Relaxed structures from a DFT study of an adlayer of CN on Ru/Si-terminated CsCl-type RuSi(110)

They can include metastable forms and reference structures, such as a clean host or a free molecule. Learned potentials proposed many of the starting structures, and made any amorphous part.

A slab (CNRu32Si32), relaxed in rev-vdW-DF2 with the first 32 atoms held:
66
Lattice="10.1525 0 0 -3.3842 9.5719 0 0 0 22.5" pbc="T T F"
Ru 0.846 1.196 6
Si 3.384 1.196 6
Ru 5.922 1.196 6
Si 8.46 1.196 6
Si 0 3.59 6
Ru 2.538 3.59 6
Si 5.076 3.59 6
Ru 7.614 3.59 6
Ru -0.846 5.982 6
Si 1.692 5.982 6
Ru 4.23 5.982 6
Si 6.768 5.982 6
Si -1.692 8.375 6
Ru 0.846 8.375 6
Si 3.384 8.375 6
Ru 5.922 8.375 6
Si 0 0 8.072
Ru 2.538 0 8.072
Si 5.076 0 8.072
Ru 7.614 0 8.072
Ru -0.846 2.393 8.072
Si 1.692 2.393 8.072
Ru 4.23 2.393 8.072
Si 6.768 2.393 8.072
Si -1.692 4.786 8.072
Ru 0.846 4.786 8.072
Si 3.384 4.786 8.072
Ru 5.922 4.786 8.072
Ru -2.538 7.179 8.072
Si 0 7.179 8.072
Ru 2.538 7.179 8.072
Si 5.076 7.179 8.072
Ru 0.876 1.188 10.117
Ru 5.924 1.199 10.09
Ru 2.54 3.592 10.09
Ru 7.611 3.6 10.085
Ru -0.86 5.997 10.105
Ru 4.241 5.983 10.085
Ru 0.827 8.402 10.118
Ru 5.941 8.367 10.106
Si 3.399 1.217 10.16
Si 8.448 1.2 10.182
Si -0.003 3.59 10.178
Si 5.07 3.581 10.176
Si 1.699 5.972 10.182
Si 6.757 5.966 10.204
Si -1.702 8.361 10.206
Si 3.386 8.373 10.178
Ru 4.208 2.362 12.123
Ru 9.288 2.42 12.119
Ru 5.891 4.744 12.13
Ru 0.84 4.76 12.127
Ru 2.569 7.171 12.119
Ru 4.209 9.557 12.127
Si 10.086 0.063 12.188
Si 0.08 7.137 12.189
Ru 7.609 7.167 12.195
Ru -0.906 9.49 12.241
Si 1.677 2.368 12.295
Si 6.763 2.365 12.27
Si 3.359 4.772 12.27
Si 8.443 4.79 12.278
Si 5.087 7.165 12.278
Si 1.674 9.55 12.296
C -1.546 8.598 13.942
N -2.133 7.774 14.572

A slab (CNRu32Si32), relaxed in rev-vdW-DF2 with the first 32 atoms held:
66
Lattice="10.1525 0 0 -3.3842 9.5719 0 0 0 22.5" pbc="T T F"
Ru 0.846 1.196 6
Si 3.384 1.196 6
Ru 5.922 1.196 6
Si 8.46 1.196 6
Si 0 3.59 6
Ru 2.538 3.59 6
Si 5.076 3.59 6
Ru 7.614 3.59 6
Ru -0.846 5.982 6
Si 1.692 5.982 6
Ru 4.23 5.982 6
Si 6.768 5.982 6
Si -1.692 8.375 6
Ru 0.846 8.375 6
Si 3.384 8.375 6
Ru 5.922 8.375 6
Si 0 0 8.072
Ru 2.538 0 8.072
Si 5.076 0 8.072
Ru 7.614 0 8.072
Ru -0.846 2.393 8.072
Si 1.692 2.393 8.072
Ru 4.23 2.393 8.072
Si 6.768 2.393 8.072
Si -1.692 4.786 8.072
Ru 0.846 4.786 8.072
Si 3.384 4.786 8.072
Ru 5.922 4.786 8.072
Ru -2.538 7.179 8.072
Si 0 7.179 8.072
Ru 2.538 7.179 8.072
Si 5.076 7.179 8.072
Ru 0.878 1.175 10.111
Ru 5.923 1.194 10.094
Ru 2.536 3.59 10.094
Ru 7.613 3.591 10.086
Ru -0.843 5.983 10.094
Ru 4.232 5.982 10.086
Ru 0.815 8.398 10.111
Ru 5.922 8.378 10.094
Si 3.401 1.22 10.189
Si 8.46 1.195 10.182
Si 0.001 3.59 10.182
Si 5.079 3.593 10.181
Si 1.691 5.982 10.182
Si 6.766 5.979 10.182
Si -1.709 8.352 10.189
Si 3.384 8.377 10.182
Ru 7.614 -0.001 12.136
Ru -0.847 2.394 12.116
Ru 4.242 2.408 12.13
Ru 0.846 4.785 12.136
Ru 5.921 4.785 12.125
Ru 2.538 7.179 12.116
Ru 7.604 7.162 12.13
Ru -0.846 9.57 12.219
Si 10.143 0.007 12.251
Si 1.682 2.398 12.252
Si 6.778 2.398 12.277
Si 3.386 4.797 12.277
Si 8.458 4.775 12.277
Si 0.01 7.173 12.251
Si 5.067 7.173 12.277
Si 1.7 9.564 12.252
C -0.855 9.565 14.231
N -0.863 9.56 15.403

A slab (C3N3Ru32Si32), relaxed in rev-vdW-DF2 with the first 32 atoms held:
70
Lattice="10.1525 0 0 -3.3842 9.5719 0 0 0 22.5" pbc="T T F"
Ru 0.846 1.196 6
Si 3.384 1.196 6
Ru 5.922 1.196 6
Si 8.46 1.196 6
Si 0 3.59 6
Ru 2.538 3.59 6
Si 5.076 3.59 6
Ru 7.614 3.59 6
Ru -0.846 5.982 6
Si 1.692 5.982 6
Ru 4.23 5.982 6
Si 6.768 5.982 6
Si -1.692 8.375 6
Ru 0.846 8.375 6
Si 3.384 8.375 6
Ru 5.922 8.375 6
Si 0 0 8.072
Ru 2.538 0 8.072
Si 5.076 0 8.072
Ru 7.614 0 8.072
Ru -0.846 2.393 8.072
Si 1.692 2.393 8.072
Ru 4.23 2.393 8.072
Si 6.768 2.393 8.072
Si -1.692 4.786 8.072
Ru 0.846 4.786 8.072
Si 3.384 4.786 8.072
Ru 5.922 4.786 8.072
Ru -2.538 7.179 8.072
Si 0 7.179 8.072
Ru 2.538 7.179 8.072
Si 5.076 7.179 8.072
Ru 0.854 1.194 10.122
Ru 5.907 1.202 10.092
Ru 2.523 3.6 10.134
Ru 7.609 3.597 10.121
Ru -0.832 5.972 10.134
Ru 4.266 5.957 10.108
Ru 0.81 8.4 10.108
Ru 5.933 8.363 10.091
Si 3.396 1.188 10.19
Si 8.444 1.174 10.195
Si -0.008 3.577 10.202
Si 5.058 3.556 10.191
Si 1.71 6.007 10.16
Si 6.756 5.99 10.191
Si -1.717 8.347 10.191
Si 3.38 8.369 10.157
Ru 2.558 7.207 12.105
Ru 4.185 9.509 12.119
Si 10.055 0.032 12.187
Si 1.763 2.319 12.193
Ru 4.232 2.33 12.187
Si 6.832 2.312 12.186
Ru -0.835 2.408 12.195
Ru 5.831 4.634 12.235
Si 8.368 4.828 12.192
Si 3.311 4.854 12.188
Si 0.09 7.131 12.188
Ru 7.553 7.16 12.188
Ru -0.957 9.433 12.235
Ru 0.779 4.689 12.26
Si 5.059 7.121 12.359
Si 1.643 9.537 12.357
C 0.136 3.776 13.948
C 5.148 3.802 13.955
C -1.513 8.512 13.956
N -0.465 2.926 14.529
N 4.536 2.972 14.549
N -2.094 7.659 14.549

A slab (C3N3Ru32Si32), relaxed in rev-vdW-DF2 with the first 32 atoms held:
70
Lattice="10.1525 0 0 -3.3842 9.5719 0 0 0 22.5" pbc="T T F"
Ru 0.846 1.196 6
Si 3.384 1.196 6
Ru 5.922 1.196 6
Si 8.46 1.196 6
Si 0 3.59 6
Ru 2.538 3.59 6
Si 5.076 3.59 6
Ru 7.614 3.59 6
Ru -0.846 5.982 6
Si 1.692 5.982 6
Ru 4.23 5.982 6
Si 6.768 5.982 6
Si -1.692 8.375 6
Ru 0.846 8.375 6
Si 3.384 8.375 6
Ru 5.922 8.375 6
Si 0 0 8.072
Ru 2.538 0 8.072
Si 5.076 0 8.072
Ru 7.614 0 8.072
Ru -0.846 2.393 8.072
Si 1.692 2.393 8.072
Ru 4.23 2.393 8.072
Si 6.768 2.393 8.072
Si -1.692 4.786 8.072
Ru 0.846 4.786 8.072
Si 3.384 4.786 8.072
Ru 5.922 4.786 8.072
Ru -2.538 7.179 8.072
Si 0 7.179 8.072
Ru 2.538 7.179 8.072
Si 5.076 7.179 8.072
Ru 0.881 1.173 10.105
Ru 5.925 1.19 10.121
Ru 2.552 3.575 10.104
Ru 7.579 3.615 10.105
Ru -0.865 5.99 10.103
Ru 4.224 5.985 10.124
Ru 0.848 8.372 10.123
Ru 5.916 8.377 10.121
Si 3.378 1.207 10.194
Si 8.476 1.219 10.202
Si 0.007 3.6 10.159
Si 5.057 3.558 10.193
Si 1.672 5.955 10.16
Si 6.779 5.98 10.194
Si -1.716 8.346 10.192
Si 3.401 8.399 10.198
Ru -0.785 2.482 12.107
Ru 0.845 4.783 12.128
Si 4.959 0.02 12.198
Ru 7.623 0.005 12.211
Si 10.094 0.099 12.194
Ru 4.206 2.352 12.198
Si 6.878 2.37 12.195
Ru 5.819 4.644 12.228
Si 3.31 4.862 12.184
Si 0.093 7.134 12.185
Si 5.133 7.079 12.2
Ru 7.588 7.139 12.197
Ru 2.62 7.299 12.23
Ru -0.949 9.428 12.228
Si 1.703 2.367 12.349
Si 8.432 4.788 12.35
C 3.234 8.193 13.935
C 5.144 3.817 13.953
C -1.518 8.528 13.954
N 4.526 2.997 14.554
N -2.089 7.675 14.556
N 3.819 9.028 14.552

A slab (C3N3Ru32Si32), relaxed in rev-vdW-DF2 with the first 32 atoms held:
70
Lattice="10.1525 0 0 -3.3842 9.5719 0 0 0 22.5" pbc="T T F"
Ru 0.846 1.196 6
Si 3.384 1.196 6
Ru 5.922 1.196 6
Si 8.46 1.196 6
Si 0 3.59 6
Ru 2.538 3.59 6
Si 5.076 3.59 6
Ru 7.614 3.59 6
Ru -0.846 5.982 6
Si 1.692 5.982 6
Ru 4.23 5.982 6
Si 6.768 5.982 6
Si -1.692 8.375 6
Ru 0.846 8.375 6
Si 3.384 8.375 6
Ru 5.922 8.375 6
Si 0 0 8.072
Ru 2.538 0 8.072
Si 5.076 0 8.072
Ru 7.614 0 8.072
Ru -0.846 2.393 8.072
Si 1.692 2.393 8.072
Ru 4.23 2.393 8.072
Si 6.768 2.393 8.072
Si -1.692 4.786 8.072
Ru 0.846 4.786 8.072
Si 3.384 4.786 8.072
Ru 5.922 4.786 8.072
Ru -2.538 7.179 8.072
Si 0 7.179 8.072
Ru 2.538 7.179 8.072
Si 5.076 7.179 8.072
Ru 0.832 1.207 10.133
Ru 5.916 1.204 10.121
Ru 2.574 3.565 10.108
Ru 7.628 3.579 10.134
Ru -0.883 6.008 10.108
Ru 4.241 5.97 10.092
Ru 0.83 8.381 10.092
Ru 5.93 8.373 10.122
Si 3.366 1.163 10.191
Si 8.452 1.185 10.201
Si 0.018 3.614 10.16
Si 5.064 3.597 10.191
Si 1.687 5.976 10.158
Si 6.743 5.954 10.191
Si -1.681 8.366 10.191
Si 3.367 8.352 10.195
Ru 0.865 4.814 12.105
Ru 2.493 7.115 12.12
Ru 7.624 0.016 12.194
Ru 4.137 2.244 12.235
Si 6.676 2.436 12.193
Si 1.619 2.462 12.189
Si -1.605 4.739 12.189
Ru 5.863 4.767 12.189
Ru 7.503 7.043 12.235
Si 4.978 7.212 12.185
Si -3.313 9.5 12.193
Ru -0.844 9.51 12.188
Si 1.754 9.492 12.186
Ru 9.24 2.296 12.26
Si 3.366 4.73 12.36
Si -0.05 7.145 12.357
C 8.599 1.382 13.948
C 3.46 1.408 13.957
C 6.942 6.126 13.957
N 7.999 0.531 14.53
N 6.359 5.274 14.55
N 2.853 0.576 14.553

A slab (C3N3Ru32Si32), relaxed in rev-vdW-DF2 with the first 32 atoms held:
70
Lattice="10.1525 0 0 -3.3842 9.5719 0 0 0 22.5" pbc="T T F"
Ru 0.846 1.196 6
Si 3.384 1.196 6
Ru 5.922 1.196 6
Si 8.46 1.196 6
Si 0 3.59 6
Ru 2.538 3.59 6
Si 5.076 3.59 6
Ru 7.614 3.59 6
Ru -0.846 5.982 6
Si 1.692 5.982 6
Ru 4.23 5.982 6
Si 6.768 5.982 6
Si -1.692 8.375 6
Ru 0.846 8.375 6
Si 3.384 8.375 6
Ru 5.922 8.375 6
Si 0 0 8.072
Ru 2.538 0 8.072
Si 5.076 0 8.072
Ru 7.614 0 8.072
Ru -0.846 2.393 8.072
Si 1.692 2.393 8.072
Ru 4.23 2.393 8.072
Si 6.768 2.393 8.072
Si -1.692 4.786 8.072
Ru 0.846 4.786 8.072
Si 3.384 4.786 8.072
Ru 5.922 4.786 8.072
Ru -2.538 7.179 8.072
Si 0 7.179 8.072
Ru 2.538 7.179 8.072
Si 5.076 7.179 8.072
Ru 0.813 1.209 10.109
Ru 5.932 1.199 10.127
Ru 2.539 3.587 10.114
Ru 7.61 3.59 10.126
Ru -0.823 5.967 10.097
Ru 4.247 5.975 10.128
Ru 0.87 8.36 10.092
Ru 5.896 8.402 10.117
Si 3.369 1.176 10.199
Si 8.469 1.187 10.16
Si 0.011 3.598 10.188
Si 5.056 3.575 10.197
Si 1.683 5.987 10.228
Si 6.788 6.006 10.161
Si -1.693 8.364 10.16
Si 3.377 8.368 10.193
Ru -2.515 7.183 12.118
Ru -0.884 9.486 12.115
Si 4.99 0.045 12.182
Si 1.737 2.286 12.198
Ru 4.199 2.417 12.2
Si 6.87 2.35 12.182
Ru -0.784 2.471 12.225
Ru 5.838 4.683 12.239
Ru 0.826 4.757 12.193
Si 3.309 4.848 12.214
Si 8.37 4.823 12.182
Si 5.166 7.138 12.187
Ru 2.547 7.221 12.192
Ru 4.163 9.507 12.238
Si 6.747 9.569 12.345
Si 0.013 7.145 12.355
C 5.388 3.652 13.92
C -0.205 3.375 13.953
C 3.615 8.564 13.957
N 4.849 2.779 14.528
N 0.368 4.218 14.567
N 3.042 7.707 14.553

A slab (C4N4Ru32Si32), relaxed in rev-vdW-DF2 with the first 32 atoms held:
72
Lattice="10.1525 0 0 -3.3842 9.5719 0 0 0 22.5" pbc="T T F"
Ru 0.846 1.196 6
Si 3.384 1.196 6
Ru 5.922 1.196 6
Si 8.46 1.196 6
Si 0 3.59 6
Ru 2.538 3.59 6
Si 5.076 3.59 6
Ru 7.614 3.59 6
Ru -0.846 5.982 6
Si 1.692 5.982 6
Ru 4.23 5.982 6
Si 6.768 5.982 6
Si -1.692 8.375 6
Ru 0.846 8.375 6
Si 3.384 8.375 6
Ru 5.922 8.375 6
Si 0 0 8.072
Ru 2.538 0 8.072
Si 5.076 0 8.072
Ru 7.614 0 8.072
Ru -0.846 2.393 8.072
Si 1.692 2.393 8.072
Ru 4.23 2.393 8.072
Si 6.768 2.393 8.072
Si -1.692 4.786 8.072
Ru 0.846 4.786 8.072
Si 3.384 4.786 8.072
Ru 5.922 4.786 8.072
Ru -2.538 7.179 8.072
Si 0 7.179 8.072
Ru 2.538 7.179 8.072
Si 5.076 7.179 8.072
Ru 0.829 1.204 10.123
Ru 5.905 1.204 10.123
Ru 2.55 3.576 10.123
Ru 7.626 3.576 10.123
Ru -0.864 5.989 10.123
Ru 4.213 5.99 10.123
Ru 0.858 8.361 10.122
Ru 5.935 8.362 10.123
Si 3.367 1.171 10.187
Si 8.443 1.171 10.187
Si 0.002 3.593 10.176
Si 5.078 3.593 10.176
Si 1.675 5.958 10.187
Si 6.751 5.957 10.188
Si -1.691 8.379 10.176
Si 3.387 8.379 10.176
Ru 4.138 2.258 12.24
Ru 9.214 2.261 12.239
Si 1.605 2.425 12.202
Si 6.68 2.425 12.201
Si -1.634 4.713 12.203
Si 3.44 4.715 12.204
Ru 0.834 4.77 12.182
Ru 5.91 4.767 12.183
Ru 2.446 7.047 12.239
Ru 7.522 7.045 12.239
Si -0.088 7.21 12.202
Si 4.991 7.209 12.203
Si -3.328 9.5 12.204
Si 1.751 9.498 12.203
Ru -0.859 9.552 12.181
Ru 4.219 9.553 12.182
C 3.503 1.387 13.96
C 8.57 1.398 13.961
C 1.809 6.181 13.961
C 6.895 6.169 13.961
N 2.901 0.538 14.539
N 7.96 0.555 14.538
N 1.201 5.335 14.537
N 6.294 5.318 14.537

A slab (C4N4Ru32Si32), relaxed in rev-vdW-DF2 with the first 32 atoms held:
72
Lattice="10.1525 0 0 -3.3842 9.5719 0 0 0 22.5" pbc="T T F"
Ru 0.846 1.196 6
Si 3.384 1.196 6
Ru 5.922 1.196 6
Si 8.46 1.196 6
Si 0 3.59 6
Ru 2.538 3.59 6
Si 5.076 3.59 6
Ru 7.614 3.59 6
Ru -0.846 5.982 6
Si 1.692 5.982 6
Ru 4.23 5.982 6
Si 6.768 5.982 6
Si -1.692 8.375 6
Ru 0.846 8.375 6
Si 3.384 8.375 6
Ru 5.922 8.375 6
Si 0 0 8.072
Ru 2.538 0 8.072
Si 5.076 0 8.072
Ru 7.614 0 8.072
Ru -0.846 2.393 8.072
Si 1.692 2.393 8.072
Ru 4.23 2.393 8.072
Si 6.768 2.393 8.072
Si -1.692 4.786 8.072
Ru 0.846 4.786 8.072
Si 3.384 4.786 8.072
Ru 5.922 4.786 8.072
Ru -2.538 7.179 8.072
Si 0 7.179 8.072
Ru 2.538 7.179 8.072
Si 5.076 7.179 8.072
Ru 0.843 1.196 10.123
Ru 5.924 1.198 10.12
Ru 2.537 3.587 10.12
Ru 7.614 3.593 10.123
Ru -0.844 5.984 10.12
Ru 4.227 5.982 10.123
Ru 0.845 8.379 10.123
Ru 5.921 8.373 10.12
Si 3.411 1.233 10.189
Si 8.435 1.159 10.189
Si 0.002 3.595 10.178
Si 5.072 3.586 10.178
Si 1.666 5.945 10.189
Si 6.795 6.019 10.189
Si -1.697 8.372 10.178
Si 3.386 8.381 10.178
Ru 2.652 0.166 12.221
Ru 9.188 2.23 12.22
Si 1.571 2.412 12.207
Ru 4.273 2.441 12.2
Si 6.71 2.501 12.207
Si -1.634 4.69 12.21
Ru 0.815 4.729 12.2
Si 3.494 4.763 12.21
Ru 6.036 4.952 12.221
Ru 2.419 7.016 12.221
Ru -2.495 7.227 12.2
Si 4.955 7.198 12.207
Si -0.059 7.287 12.207
Si -3.274 9.549 12.21
Si 1.751 9.476 12.21
Ru 4.199 9.515 12.2
C 3.229 1.058 13.942
C 8.54 1.388 13.942
C 6.613 5.844 13.942
C 1.771 6.174 13.942
N 7.939 0.561 14.551
N 3.809 1.901 14.551
N 1.17 5.347 14.551
N 7.193 6.686 14.551

A slab (C4N4Ru32Si32), relaxed in rev-vdW-DF2 with the first 32 atoms held:
72
Lattice="10.1525 0 0 -3.3842 9.5719 0 0 0 22.5" pbc="T T F"
Ru 0.846 1.196 6
Si 3.384 1.196 6
Ru 5.922 1.196 6
Si 8.46 1.196 6
Si 0 3.59 6
Ru 2.538 3.59 6
Si 5.076 3.59 6
Ru 7.614 3.59 6
Ru -0.846 5.982 6
Si 1.692 5.982 6
Ru 4.23 5.982 6
Si 6.768 5.982 6
Si -1.692 8.375 6
Ru 0.846 8.375 6
Si 3.384 8.375 6
Ru 5.922 8.375 6
Si 0 0 8.072
Ru 2.538 0 8.072
Si 5.076 0 8.072
Ru 7.614 0 8.072
Ru -0.846 2.393 8.072
Si 1.692 2.393 8.072
Ru 4.23 2.393 8.072
Si 6.768 2.393 8.072
Si -1.692 4.786 8.072
Ru 0.846 4.786 8.072
Si 3.384 4.786 8.072
Ru 5.922 4.786 8.072
Ru -2.538 7.179 8.072
Si 0 7.179 8.072
Ru 2.538 7.179 8.072
Si 5.076 7.179 8.072
Ru 0.86 1.191 10.134
Si 3.384 1.195 10.142
Ru 5.917 1.194 10.124
Ru 2.539 3.584 10.124
Ru 7.61 3.588 10.11
Ru -0.832 5.975 10.123
Ru 4.23 5.978 10.109
Ru 0.836 8.386 10.134
Ru 5.911 8.386 10.123
Si 8.458 1.203 10.177
Si -0.028 3.559 10.187
Si 5.092 3.612 10.183
Si 1.7 5.981 10.177
Si 6.773 5.988 10.213
Si 3.365 8.339 10.187
Si -1.692 8.376 10.191
Si 10.063 0.042 12.196
Si 4.998 0.087 12.193
Si 1.801 2.349 12.192
Si 6.814 2.295 12.21
Ru 9.242 2.376 12.19
Ru 4.313 2.509 12.221
Ru 0.734 4.634 12.226
Si 3.277 4.797 12.212
Ru 5.918 4.784 12.187
Si 8.39 4.842 12.222
Si 0.069 7.109 12.195
Ru 2.541 7.114 12.19
Si 5.154 7.133 12.22
Ru -2.494 7.24 12.188
Ru 4.124 9.415 12.226
Ru -0.886 9.517 12.251
C 4.936 3.374 13.945
C 0.29 3.633 13.93
C 3.341 8.655 13.932
C -1.52 8.611 13.962
N -0.252 2.756 14.526
N -2.12 7.759 14.539
N 2.697 7.85 14.529
N 5.524 4.201 14.566

A slab (C5N5Ru32Si32), relaxed in rev-vdW-DF2 with the first 32 atoms held:
74
Lattice="10.1525 0 0 -3.3842 9.5719 0 0 0 22.5" pbc="T T F"
Ru 0.846 1.196 6
Si 3.384 1.196 6
Ru 5.922 1.196 6
Si 8.46 1.196 6
Si 0 3.59 6
Ru 2.538 3.59 6
Si 5.076 3.59 6
Ru 7.614 3.59 6
Ru -0.846 5.982 6
Si 1.692 5.982 6
Ru 4.23 5.982 6
Si 6.768 5.982 6
Si -1.692 8.375 6
Ru 0.846 8.375 6
Si 3.384 8.375 6
Ru 5.922 8.375 6
Si 0 0 8.072
Ru 2.538 0 8.072
Si 5.076 0 8.072
Ru 7.614 0 8.072
Ru -0.846 2.393 8.072
Si 1.692 2.393 8.072
Ru 4.23 2.393 8.072
Si 6.768 2.393 8.072
Si -1.692 4.786 8.072
Ru 0.846 4.786 8.072
Si 3.384 4.786 8.072
Ru 5.922 4.786 8.072
Ru -2.538 7.179 8.072
Si 0 7.179 8.072
Ru 2.538 7.179 8.072
Si 5.076 7.179 8.072
Ru 0.855 1.194 10.118
Ru 5.966 1.181 10.078
Ru 2.53 3.578 10.112
Ru 7.617 3.613 10.11
Ru -0.859 5.981 10.122
Ru 4.222 6.012 10.124
Ru 0.822 8.377 10.09
Ru 5.922 8.365 10.135
Si 3.402 1.168 10.234
Si 8.474 1.203 10.181
Si -0.002 3.599 10.23
Si 5.066 3.553 10.169
Si 1.681 5.988 10.181
Si 6.769 5.976 10.175
Si -1.695 8.387 10.187
Si 3.361 8.395 10.174
Si 6.751 2.374 12.122
Si 3.396 4.803 12.136
Si -0.047 7.266 12.127
Ru 4.281 2.316 12.154
Ru 9.262 2.403 12.186
Ru 5.851 4.694 12.193
Ru 0.912 4.809 12.195
Ru 7.607 7.114 12.229
Ru 2.466 7.175 12.221
Si -3.342 9.505 12.215
Ru 2.45 0.071 12.274
Ru 7.712 0.053 12.262
Si 1.668 2.428 12.262
Si -1.678 4.767 12.271
Si 5.047 7.166 12.257
Si 5.284 0.048 12.851
C 5.091 3.953 13.935
C 1.744 6.332 13.932
C 8.488 0.863 13.958
C 0.052 9.538 13.99
C 7.432 7.176 14.229
N 9.089 1.72 14.525
N 4.444 3.147 14.524
N 1.119 5.497 14.507
N 1.103 9.526 14.581
N 7.307 7.236 15.392

A slab (C5N5Ru32Si32), relaxed in rev-vdW-DF2 with the first 32 atoms held:
74
Lattice="10.1525 0 0 -3.3842 9.5719 0 0 0 22.5" pbc="T T F"
Ru 0.846 1.196 6
Si 3.384 1.196 6
Ru 5.922 1.196 6
Si 8.46 1.196 6
Si 0 3.59 6
Ru 2.538 3.59 6
Si 5.076 3.59 6
Ru 7.614 3.59 6
Ru -0.846 5.982 6
Si 1.692 5.982 6
Ru 4.23 5.982 6
Si 6.768 5.982 6
Si -1.692 8.375 6
Ru 0.846 8.375 6
Si 3.384 8.375 6
Ru 5.922 8.375 6
Si 0 0 8.072
Ru 2.538 0 8.072
Si 5.076 0 8.072
Ru 7.614 0 8.072
Ru -0.846 2.393 8.072
Si 1.692 2.393 8.072
Ru 4.23 2.393 8.072
Si 6.768 2.393 8.072
Si -1.692 4.786 8.072
Ru 0.846 4.786 8.072
Si 3.384 4.786 8.072
Ru 5.922 4.786 8.072
Ru -2.538 7.179 8.072
Si 0 7.179 8.072
Ru 2.538 7.179 8.072
Si 5.076 7.179 8.072
Ru 0.844 1.198 10.116
Ru 5.891 1.223 10.115
Ru 2.531 3.611 10.129
Ru 7.61 3.572 10.121
Ru -0.878 5.968 10.086
Ru 4.218 5.991 10.116
Ru 0.879 8.368 10.083
Ru 5.946 8.366 10.131
Si 3.362 1.164 10.183
Si 8.449 1.185 10.18
Si -0.006 3.602 10.156
Si 5.062 3.605 10.185
Si 1.677 6.019 10.23
Si 6.757 5.963 10.193
Si -1.645 8.344 10.198
Si 3.388 8.372 10.193
Si 1.729 9.501 12.143
Ru 7.6 0.046 12.164
Ru 4.094 2.276 12.226
Ru 9.265 2.285 12.212
Si 1.609 2.434 12.187
Si 6.672 2.43 12.182
Si -1.635 4.75 12.164
Ru 0.799 4.818 12.205
Ru 5.913 4.759 12.195
Si 5.021 7.246 12.225
Si -3.302 9.519 12.191
Ru -0.807 9.47 12.176
Si 3.398 4.732 12.266
Ru 2.61 7.108 12.277
Ru 7.507 7.061 12.283
Si -0.194 7.096 12.919
C 3.305 1.488 13.921
C 8.55 1.456 13.935
C 6.815 6.191 13.973
C 1.67 7.343 14.012
C 1.097 4.383 14.161
N 7.918 0.622 14.504
N 2.681 0.653 14.497
N 6.219 5.338 14.551
N 0.631 7.375 14.618
N 1.291 4.06 15.269

A slab (C5N5Ru32Si32), relaxed in rev-vdW-DF2 with the first 32 atoms held:
74
Lattice="10.1525 0 0 -3.3842 9.5719 0 0 0 22.5" pbc="T T F"
Ru 0.846 1.196 6
Si 3.384 1.196 6
Ru 5.922 1.196 6
Si 8.46 1.196 6
Si 0 3.59 6
Ru 2.538 3.59 6
Si 5.076 3.59 6
Ru 7.614 3.59 6
Ru -0.846 5.982 6
Si 1.692 5.982 6
Ru 4.23 5.982 6
Si 6.768 5.982 6
Si -1.692 8.375 6
Ru 0.846 8.375 6
Si 3.384 8.375 6
Ru 5.922 8.375 6
Si 0 0 8.072
Ru 2.538 0 8.072
Si 5.076 0 8.072
Ru 7.614 0 8.072
Ru -0.846 2.393 8.072
Si 1.692 2.393 8.072
Ru 4.23 2.393 8.072
Si 6.768 2.393 8.072
Si -1.692 4.786 8.072
Ru 0.846 4.786 8.072
Si 3.384 4.786 8.072
Ru 5.922 4.786 8.072
Ru -2.538 7.179 8.072
Si 0 7.179 8.072
Ru 2.538 7.179 8.072
Si 5.076 7.179 8.072
Ru 0.845 1.194 10.114
Ru 5.918 1.205 10.121
Ru 2.56 3.594 10.116
Ru 7.612 3.57 10.113
Ru -0.91 6.007 10.077
Ru 4.229 5.985 10.108
Ru 0.871 8.367 10.087
Ru 5.918 8.393 10.13
Si 3.364 1.155 10.187
Si 8.471 1.207 10.194
Si 0.003 3.624 10.172
Si 5.086 3.584 10.187
Si 1.665 6.003 10.201
Si 6.748 5.955 10.179
Si -1.681 8.363 10.199
Si 3.38 8.36 10.181
Ru 0.799 4.877 12.106
Si 1.718 9.481 12.142
Ru 7.605 0.043 12.214
Ru 4.113 2.255 12.227
Ru -0.769 2.434 12.188
Si 1.651 2.443 12.187
Si 6.711 2.375 12.24
Si 3.413 4.714 12.234
Ru 5.94 4.711 12.179
Si -1.675 4.762 12.231
Ru 2.623 7.073 12.245
Ru 7.465 7.066 12.249
Si 5.011 7.246 12.216
Ru -0.844 9.477 12.187
Si -3.375 9.566 12.267
Si -0.291 7.112 12.787
C 3.465 1.39 13.945
C 6.568 6.338 13.921
C 1.588 7.067 13.923
C -1.083 3.349 13.977
C 7.51 0.119 14.219
N 2.843 0.547 14.512
N 5.904 5.525 14.486
N 0.524 6.999 14.493
N -1.217 4.088 14.89
N 7.431 0.142 15.387

A slab (C5N5Ru32Si32), relaxed in rev-vdW-DF2 with the first 32 atoms held:
74
Lattice="10.1525 0 0 -3.3842 9.5719 0 0 0 22.5" pbc="T T F"
Ru 0.846 1.196 6
Si 3.384 1.196 6
Ru 5.922 1.196 6
Si 8.46 1.196 6
Si 0 3.59 6
Ru 2.538 3.59 6
Si 5.076 3.59 6
Ru 7.614 3.59 6
Ru -0.846 5.982 6
Si 1.692 5.982 6
Ru 4.23 5.982 6
Si 6.768 5.982 6
Si -1.692 8.375 6
Ru 0.846 8.375 6
Si 3.384 8.375 6
Ru 5.922 8.375 6
Si 0 0 8.072
Ru 2.538 0 8.072
Si 5.076 0 8.072
Ru 7.614 0 8.072
Ru -0.846 2.393 8.072
Si 1.692 2.393 8.072
Ru 4.23 2.393 8.072
Si 6.768 2.393 8.072
Si -1.692 4.786 8.072
Ru 0.846 4.786 8.072
Si 3.384 4.786 8.072
Ru 5.922 4.786 8.072
Ru -2.538 7.179 8.072
Si 0 7.179 8.072
Ru 2.538 7.179 8.072
Si 5.076 7.179 8.072
Ru 0.813 1.202 10.118
Ru 5.945 1.172 10.084
Ru 2.562 3.596 10.118
Ru 7.61 3.608 10.094
Ru -0.848 5.997 10.116
Ru 4.238 5.975 10.123
Ru 0.839 8.362 10.101
Ru 5.937 8.376 10.133
Si 3.389 1.188 10.165
Si 8.44 1.215 10.177
Si -0.005 3.601 10.181
Si 5.112 3.59 10.202
Si 1.691 5.992 10.227
Si 6.756 5.973 10.183
Si -1.679 8.388 10.209
Si 3.389 8.367 10.181
Si 5.103 0.024 12.109
Si 1.697 2.39 12.132
Si 8.369 4.789 12.124
Ru 2.533 0.025 12.165
Ru 4.237 2.305 12.187
Ru -0.84 2.471 12.23
Ru 0.841 4.747 12.185
Si 5.145 7.143 12.21
Ru -2.509 7.157 12.227
Ru 2.512 7.242 12.19
Si -0.001 0.012 12.262
Si 3.334 4.8 12.265
Ru 5.812 4.788 12.27
Si 0.01 7.169 12.274
Ru 4.229 9.48 12.255
Si 6.777 2.191 12.843
C 3.597 1.453 13.943
C -0.27 3.429 13.938
C 3.78 8.439 13.944
C 6.255 3.931 14.004
C 7.57 7.19 14.235
N 2.981 0.604 14.504
N 0.337 4.293 14.49
N 3.204 7.574 14.528
N 6.615 2.95 14.605
N 7.473 7.162 15.401
